Relaxed point defects in GaS (R3m)

Each is one defect in a periodic cell, named by the atoms that it adds and removes. Nearby atoms may have rearranged, and its site needn't be the most stable one. Unless it was free, the lattice is the bulk crystal's, which may come from another functional.

Ga in place of one S atom (Ga25S23, charge -3), loosely relaxed in r2SCAN+rVV10:
48
Lattice="10.7408 0 0 1.7901 7.2348 7.7604 5.3704 -5.1677 7.7604" pbc="T T T"
Ga 3.553 0.008 1.063
Ga 7.135 -0.008 1.209
Ga 10.736 0.005 1.202
S 1.764 1.038 2.297
S 5.355 1.024 2.299
S 8.935 1.044 2.274
S 5.343 -0.989 5.48
S 8.959 -1.049 5.541
S 12.506 -1.006 5.533
S 3.548 2.047 5.532
S 7.198 2.018 5.548
S 10.736 2.071 5.575
Ga 3.818 4.333 6.397
Ga 6.902 4.302 6.402
Ga 7.114 -2.091 6.538
Ga 14.318 -2.046 6.536
Ga 10.743 -2.099 6.597
Ga 8.939 1.02 6.617
Ga 5.357 1.078 6.561
Ga 12.556 1.054 6.614
Ga 10.71 4.196 6.585
Ga 3.559 4.143 8.861
Ga 7.188 4.141 8.865
Ga 7.139 -2.088 8.96
Ga 10.737 -2.078 9.024
Ga 14.334 -2.063 8.959
Ga 8.939 1.036 9.044
Ga 5.36 1.053 9.001
Ga 12.545 1.056 9.042
Ga 10.738 4.2 9.006
S 5.368 5.177 10
S 8.922 -1.055 10.085
S 5.364 -1.038 10.05
S 12.553 -1.046 10.078
S 7.145 2.065 10.087
S 10.742 2.118 10.081
S 14.326 2.085 10.1
S 8.952 5.203 10.103
S 12.536 5.203 10.085
Ga 10.738 -0.056 12.421
S 14.352 0.016 13.233
S 16.079 3.133 13.248
S 8.887 3.15 13.223
S 7.088 0.015 13.26
S 12.524 3.142 13.281
Ga 10.691 1.709 14.117
Ga 7.146 2.077 14.278
Ga 14.28 2.058 14.285

Ga in place of one S atom (Ga25S23, charge +2, atomic moments summing to 0.6 μB), loosely relaxed in r2SCAN+rVV10:
48
Lattice="10.7408 0 0 1.7901 7.2348 7.7604 5.3704 -5.1677 7.7604" pbc="T T T"
Ga 10.693 0.004 1.247
Ga 7.145 0.009 1.278
Ga 3.545 -0.067 1.401
S 1.746 1.034 2.319
S 8.92 1.042 2.348
S 5.343 1.052 2.324
S 12.511 -1.058 5.419
S 8.909 -1.006 5.433
S 3.599 2.142 5.428
S 10.684 2.094 5.392
S 5.357 -1.057 5.461
S 7.072 2.174 5.515
S 8.821 5.154 5.588
Ga 12.509 1.065 6.369
Ga 7.161 -2.083 6.533
Ga 14.299 -2.091 6.509
Ga 10.693 -2.022 6.51
Ga 5.322 1.021 6.525
Ga 8.9 1.077 6.494
Ga 10.745 4.108 6.528
Ga 3.637 4.139 6.645
Ga 6.902 4.204 6.676
Ga 12.52 1.053 8.777
Ga 8.87 1.008 8.938
Ga 7.135 -2.081 8.977
Ga 10.656 -2.087 8.951
Ga 14.346 -2.116 8.96
Ga 5.322 0.993 8.971
Ga 10.705 4.176 8.969
Ga 3.569 4.141 9.12
Ga 7.075 4.139 9.129
S 12.496 -1 9.927
S 10.73 2.033 9.944
S 14.229 2.008 10.044
S 5.346 -1.056 10.061
S 8.919 -1.025 10.052
S 7.11 2.031 10.064
S 8.92 5.154 10.08
S 12.481 5.168 10.083
S 5.318 5.139 10.252
Ga 11.891 0.658 11.953
S 16.09 3.058 13.221
S 7.232 -0.014 13.264
S 8.985 3.014 13.272
S 12.475 3.046 13.308
Ga 7.139 2.053 14.325
Ga 14.323 2.083 14.374
Ga 10.694 1.968 14.46

Ga in place of one S atom (Ga25S23, charge -2, atomic moments summing to 0.5 μB), loosely relaxed in r2SCAN+rVV10:
48
Lattice="10.7408 0 0 1.7901 7.2348 7.7604 5.3704 -5.1677 7.7604" pbc="T T T"
Ga 3.554 0.02 1.051
Ga 7.132 -0.004 1.198
Ga 10.73 0 1.195
S 1.773 1.028 2.274
S 5.341 1.011 2.283
S 8.932 1.03 2.277
S 8.973 -1.061 5.522
S 5.34 -0.997 5.509
S 12.51 -1.009 5.525
S 7.222 1.945 5.501
S 3.525 2.002 5.5
S 10.744 2.065 5.56
Ga 7.1 4.166 6.336
Ga 3.642 4.224 6.387
Ga 10.755 -2.074 6.605
Ga 7.134 -2.044 6.568
Ga 14.301 -2.037 6.565
Ga 8.97 0.991 6.609
Ga 12.54 1.034 6.618
Ga 5.351 1.077 6.555
Ga 10.739 4.171 6.589
Ga 7.168 4.138 8.815
Ga 3.527 4.127 8.851
Ga 7.151 -2.068 8.998
Ga 10.734 -2.073 9.035
Ga 14.309 -2.059 8.997
Ga 8.948 1.027 9.04
Ga 12.539 1.047 9.048
Ga 5.356 1.057 8.994
Ga 10.739 4.175 9.017
S 5.36 5.173 9.921
S 7.148 2.093 10.043
S 8.917 5.182 10.049
S 5.358 -1.024 10.062
S 8.941 -1.04 10.123
S 12.526 -1.035 10.116
S 10.738 2.091 10.101
S 14.323 2.094 10.088
S 12.534 5.198 10.076
Ga 10.745 -0.032 12.791
S 7.064 0.03 13.217
S 14.41 0.02 13.21
S 8.861 3.208 13.217
S 12.56 3.189 13.245
S 16.08 3.148 13.254
Ga 10.691 1.96 14.094
Ga 7.138 2.081 14.273
Ga 14.285 2.064 14.278

S in place of one Ga atom (Ga23S25, charge +1), loosely relaxed in r2SCAN+rVV10:
48
Lattice="10.7408 0 0 1.7901 7.2348 7.7604 5.3704 -5.1677 7.7604" pbc="T T T"
Ga 3.621 -0.128 1.162
Ga 7.108 -0.12 1.164
S 1.603 0.995 2.073
S 9.112 1.031 2.06
S 5.362 1.005 2.274
S 8.968 -1.027 5.445
S 5.376 -1.026 5.469
S 12.517 -1.009 5.459
S 7.181 2.042 5.493
S 3.566 2.051 5.493
S 10.745 2.065 5.512
S 1.794 5.089 5.553
Ga 10.742 -2.064 6.536
Ga 7.179 -1.967 6.572
Ga 14.31 -1.957 6.57
Ga 5.369 1.038 6.558
Ga 8.967 1.01 6.582
Ga 12.522 1.03 6.603
Ga 7.174 4.112 6.56
Ga 3.64 4.073 6.654
Ga 10.68 4.092 6.655
S 16.103 -4.237 8.508
Ga 10.731 -2.069 8.984
Ga 7.196 -1.917 9.003
Ga 14.28 -1.893 8.997
Ga 8.976 1.028 9.029
Ga 5.357 1.068 9.006
Ga 7.179 4.126 9.015
Ga 12.518 1.049 9.053
Ga 3.514 4.135 9.088
Ga 10.82 4.162 9.087
S 5.371 -1 10.098
S 8.983 -1.042 10.137
S 12.482 -1.038 10.129
S 14.326 2.041 10.12
S 7.168 2.062 10.084
S 10.729 2.063 10.118
S 5.38 5.148 10.103
S 8.958 5.166 10.115
S 12.548 5.191 10.058
S 10.74 -0.054 13.229
S 14.332 -0.043 13.212
S 12.525 3.093 13.215
S 9.005 3.151 13.277
S 16.049 3.157 13.282
Ga 7.156 2.052 13.882
Ga 10.783 2 14.267
Ga 14.266 2.001 14.265

S in place of one Ga atom (Ga23S25, charge -1), loosely relaxed in r2SCAN+rVV10:
48
Lattice="10.7408 0 0 1.7901 7.2348 7.7604 5.3704 -5.1677 7.7604" pbc="T T T"
Ga 3.539 -0.107 1.069
Ga 7.172 0.078 1.388
S 1.562 0.871 1.906
S 5.168 1.012 2.252
S 8.601 1.178 2.679
S 9.008 -1.007 5.429
S 5.356 -1.067 5.519
S 12.561 -1.035 5.51
S 3.588 2.043 5.493
S 7.146 2.061 5.544
S 10.764 2.108 5.526
S 8.994 5.176 5.556
Ga 7.221 -2.063 6.48
Ga 10.757 -2.066 6.551
Ga 5.361 1.007 6.588
Ga 8.967 1.028 6.551
Ga 12.539 1.029 6.586
Ga 3.627 4.09 6.624
Ga 7.188 4.126 6.592
Ga 14.324 -2.099 6.663
Ga 10.781 4.163 6.66
S 16.133 -4.527 8.285
Ga 7.169 -2.067 8.908
Ga 10.703 -2.068 8.994
Ga 5.339 0.975 9.011
Ga 8.941 1.012 8.986
Ga 12.504 1.034 9.012
Ga 7.177 4.132 9.017
Ga 14.24 -2.206 9.11
Ga 3.503 4.106 9.074
Ga 10.845 4.213 9.101
S 5.377 -1.11 10.025
S 7.143 2.04 10.05
S 10.702 2.059 10.044
S 5.367 5.155 10.037
S 8.91 -1.056 10.068
S 12.449 -0.994 10.075
S 14.325 1.996 10.092
S 8.944 5.173 10.082
S 12.584 5.075 10.196
S 9.161 3.185 12.984
S 10.769 -0.075 13.212
S 7.227 -0.045 13.233
S 16.131 3.099 13.233
S 12.646 3.078 13.269
Ga 7.374 2.128 13.879
Ga 10.809 2.025 14.179
Ga 14.395 2.054 14.449

S in place of one Ga atom (Ga23S25, charge -3), loosely relaxed in r2SCAN+rVV10:
48
Lattice="10.7408 0 0 1.7901 7.2348 7.7604 5.3704 -5.1677 7.7604" pbc="T T T"
Ga 3.589 -0.002 1.199
Ga 10.656 0.045 1.189
Ga 7.262 0.059 1.182
S 1.773 1.072 2.185
S 5.403 1.073 2.19
S 8.959 0.896 2.566
S 5.584 -0.916 5.073
S 12.302 -0.886 5.069
S 3.59 2.029 5.528
S 7.141 2.097 5.513
S 10.743 2.11 5.471
S 1.855 5.147 5.537
S 8.944 -1.08 5.567
Ga 12.526 0.838 6.443
Ga 6.965 -1.962 6.464
Ga 10.927 -1.952 6.458
Ga 5.349 0.801 6.461
Ga 8.956 1.031 6.474
Ga 10.742 4.149 6.507
Ga 3.607 4.095 6.565
Ga 7.153 4.139 6.558
S 14.296 -2.082 7.428
Ga 7.042 -2.002 8.899
Ga 10.841 -2.006 8.893
Ga 5.368 0.909 8.919
Ga 12.52 0.911 8.901
Ga 8.961 1.04 8.899
Ga 10.748 4.119 8.921
Ga 3.609 4.122 8.976
Ga 7.142 4.147 8.972
Ga 14.318 -2.078 9.531
S 8.946 -1.047 9.925
S 14.31 2.01 9.947
S 7.164 2.051 9.975
S 10.752 2.056 9.992
S 12.534 5.149 9.992
S 8.967 5.164 9.988
S 5.37 5.183 10.082
S 5.47 -0.969 10.311
S 12.413 -0.966 10.296
S 16.136 2.784 12.853
S 10.736 0.013 13.25
S 14.289 0.013 13.295
S 8.936 3.117 13.307
S 12.568 3.122 13.297
Ga 7.012 2.165 14.248
Ga 14.503 2.202 14.248
Ga 10.752 2.092 14.306

S in place of one Ga atom (Ga23S25, charge -5), loosely relaxed in r2SCAN+rVV10:
48
Lattice="10.7408 0 0 1.7901 7.2348 7.7604 5.3704 -5.1677 7.7604" pbc="T T T"
Ga 9.95 -0.405 0.826
Ga 3.523 0.115 1.214
Ga 7.298 -0.018 1.261
S 1.714 1.015 2.184
S 5.344 1.114 2.25
S 8.89 0.905 2.719
S 12.307 -0.848 5.1
S 5.497 -0.995 5.187
S 3.634 2.044 5.537
S 7.152 2.119 5.542
S 10.775 2.168 5.481
S 1.895 5.098 5.482
S 8.952 -1.027 5.581
Ga 7.037 -2.018 6.445
Ga 12.521 0.901 6.442
Ga 10.923 -1.91 6.503
Ga 5.384 0.822 6.455
Ga 8.995 1.082 6.487
Ga 10.73 4.247 6.538
Ga 3.635 4.119 6.575
Ga 7.234 4.197 6.559
S 13.997 -2.366 7.41
Ga 7.031 -2.181 8.877
Ga 10.8 -2.008 8.941
Ga 5.35 0.887 8.892
Ga 12.511 0.944 8.911
Ga 8.99 1.053 8.897
Ga 10.758 4.213 8.927
Ga 3.594 4.126 8.986
Ga 7.143 4.149 8.958
Ga 14.209 -2.21 9.553
S 8.885 -1.031 9.887
S 7.15 2.03 9.939
S 14.338 1.994 9.947
S 10.76 2.036 10.01
S 5.376 5.212 10.013
S 8.927 5.12 10.051
S 12.58 5.062 10.081
S 5.409 -1.053 10.165
S 12.402 -0.928 10.298
S 16.252 2.713 12.785
S 9.179 3.173 13.095
S 10.785 0.057 13.292
S 14.322 0.104 13.331
S 12.703 3.201 13.322
Ga 7.26 2.199 14.14
Ga 10.87 2.177 14.318
Ga 14.759 2.599 14.455

S in place of one Ga atom (Ga23S25, charge -2, atomic moments summing to 0.6 μB), loosely relaxed in r2SCAN+rVV10:
48
Lattice="10.7408 0 0 1.7901 7.2348 7.7604 5.3704 -5.1677 7.7604" pbc="T T T"
Ga 10.683 0.045 1.135
Ga 3.587 -0.007 1.195
Ga 7.223 0.046 1.152
S 1.771 1.049 2.202
S 5.39 1.048 2.227
S 8.952 0.96 2.44
S 5.616 -0.929 5.102
S 12.506 -1.01 5.411
S 8.995 -1.053 5.506
S 3.591 2.022 5.521
S 7.162 2.091 5.506
S 10.755 2.076 5.456
S 1.861 5.122 5.501
Ga 7.046 -1.99 6.427
Ga 10.825 -2.019 6.548
Ga 5.375 0.821 6.456
Ga 8.961 1.032 6.496
Ga 12.522 0.956 6.533
Ga 10.761 4.137 6.506
Ga 3.617 4.093 6.559
Ga 7.167 4.131 6.561
S 14.183 -2.019 7.276
Ga 7.072 -2.038 8.887
Ga 5.361 0.951 8.913
Ga 8.955 1.039 8.928
Ga 10.748 4.127 8.934
Ga 10.759 -2.029 8.971
Ga 12.495 0.992 8.974
Ga 3.609 4.133 8.976
Ga 7.15 4.146 8.979
Ga 14.22 -2.021 9.433
S 8.9 -1.04 9.981
S 14.316 2.037 9.986
S 7.155 2.05 9.986
S 10.722 2.084 10.042
S 8.97 5.18 9.989
S 12.538 5.186 9.989
S 5.371 5.183 10.077
S 5.412 -1.004 10.199
S 12.377 -0.946 10.282
S 16.146 2.791 12.853
S 10.751 -0.002 13.248
S 14.307 -0.016 13.276
S 8.969 3.102 13.251
S 12.567 3.12 13.279
Ga 7.056 2.127 14.187
Ga 14.496 2.168 14.219
Ga 10.758 2.077 14.296

One interstitial Ga atom (Ga65S64, charge +2, atomic moments summing to 0.7 μB), relaxed in r2SCAN+rVV10:
129
Lattice="-14.3211 0 0 -7.1606 -12.4025 0 -7.1606 -4.1342 15.5208" pbc="T T T"
Ga -17.899 -12.39 1.267
Ga -14.327 -12.388 1.273
Ga -19.683 -9.298 1.268
Ga -16.113 -9.296 1.262
Ga -12.542 -9.296 1.27
Ga -8.949 -9.293 1.296
Ga -17.898 -6.203 1.268
Ga -14.327 -6.202 1.264
Ga -10.743 -6.194 1.253
Ga -7.165 -6.194 1.254
Ga -12.523 -3.099 1.296
Ga -8.953 -3.096 1.253
Ga -5.374 -3.098 1.299
Ga -21.466 -12.391 1.366
Ga -10.759 -12.389 1.368
Ga -16.11 -3.114 1.368
S -16.113 -11.359 2.341
S -17.9 -8.263 2.34
S -14.325 -8.262 2.339
S -10.747 -8.258 2.332
S -7.153 -8.258 2.333
S -12.532 -5.173 2.335
S -8.953 -5.161 2.328
S -5.371 -5.171 2.335
S -10.731 -2.055 2.337
S -7.169 -2.057 2.334
S -19.667 -11.349 2.375
S -12.555 -11.347 2.379
S -8.95 -11.348 2.384
S -16.111 -5.192 2.375
S -14.304 -2.071 2.384
S -3.593 -2.069 2.386
S -8.953 -7.294 5.387
S -10.793 -4.107 5.388
S -7.117 -4.108 5.388
S -23.276 -13.44 5.477
S -19.704 -13.431 5.469
S -16.114 -13.427 5.455
S -12.526 -13.43 5.473
S -21.483 -10.351 5.473
S -17.905 -10.34 5.476
S -14.325 -10.339 5.479
S -10.749 -10.35 5.474
S -19.686 -7.242 5.457
S -16.114 -7.238 5.474
S -12.543 -7.243 5.455
S -17.894 -4.134 5.471
S -14.336 -4.135 5.469
Ga -8.955 -5.171 6.274
Ga -17.897 -8.278 6.546
Ga -14.332 -8.276 6.547
Ga -10.75 -8.276 6.506
Ga -7.159 -8.277 6.507
Ga -12.542 -5.174 6.506
Ga -5.368 -5.173 6.508
Ga -14.327 -2.071 6.549
Ga -10.745 -2.06 6.507
Ga -7.164 -2.062 6.508
Ga -19.691 -11.373 6.556
Ga -16.116 -11.366 6.551
Ga -12.542 -11.372 6.56
Ga -8.957 -11.377 6.551
Ga -16.115 -5.178 6.553
Ga -3.584 -2.071 6.551
Ga -8.948 -5.167 8.664
Ga -10.802 -8.299 8.95
Ga -12.587 -5.211 8.948
Ga -25.064 -14.474 8.989
Ga -21.487 -14.474 8.987
Ga -17.901 -14.41 8.951
Ga -14.329 -14.412 8.952
Ga -23.276 -11.377 8.988
Ga -19.689 -11.371 8.997
Ga -16.115 -11.352 8.993
Ga -12.539 -11.372 9
Ga -21.43 -8.299 8.951
Ga -17.885 -8.284 8.987
Ga -14.341 -8.283 8.989
Ga -19.645 -5.206 8.951
Ga -16.114 -5.178 8.994
S -8.955 -7.162 9.922
S -10.682 -4.174 9.918
S -7.223 -4.171 9.928
S -23.274 -13.441 10.067
S -19.687 -13.447 10.067
S -16.115 -13.436 10.062
S -12.541 -13.448 10.068
S -21.487 -10.329 10.064
S -17.903 -10.337 10.077
S -14.324 -10.337 10.076
S -10.74 -10.328 10.066
S -19.69 -7.241 10.057
S -16.113 -7.239 10.073
S -12.538 -7.241 10.061
S -17.914 -4.142 10.064
S -14.313 -4.142 10.064
Ga -8.975 -5.174 11.694
S -26.869 -15.505 13.281
S -23.274 -15.497 13.267
S -19.681 -15.504 13.287
S -25.066 -12.395 13.266
S -21.483 -12.395 13.267
S -17.904 -12.396 13.271
S -14.323 -12.395 13.267
S -23.275 -9.278 13.28
S -19.695 -9.295 13.259
S -16.113 -9.294 13.255
S -12.533 -9.295 13.266
S -17.905 -6.194 13.262
S -14.323 -6.192 13.272
S -16.112 -15.533 13.382
S -21.51 -6.181 13.377
S -10.713 -6.18 13.383
Ga -23.276 -13.429 14.345
Ga -12.528 -13.424 14.349
Ga -21.481 -10.336 14.346
Ga -17.899 -10.322 14.335
Ga -14.332 -10.324 14.337
Ga -10.747 -10.337 14.349
Ga -16.117 -7.235 14.336
Ga -17.896 -4.127 14.348
Ga -19.702 -13.423 14.353
Ga -16.112 -13.356 14.37
Ga -19.625 -7.27 14.372
Ga -12.602 -7.27 14.375
Ga -14.334 -4.125 14.356
Ga -8.948 -7.297 14.47
Ga -10.801 -4.095 14.469
Ga -7.104 -4.101 14.467
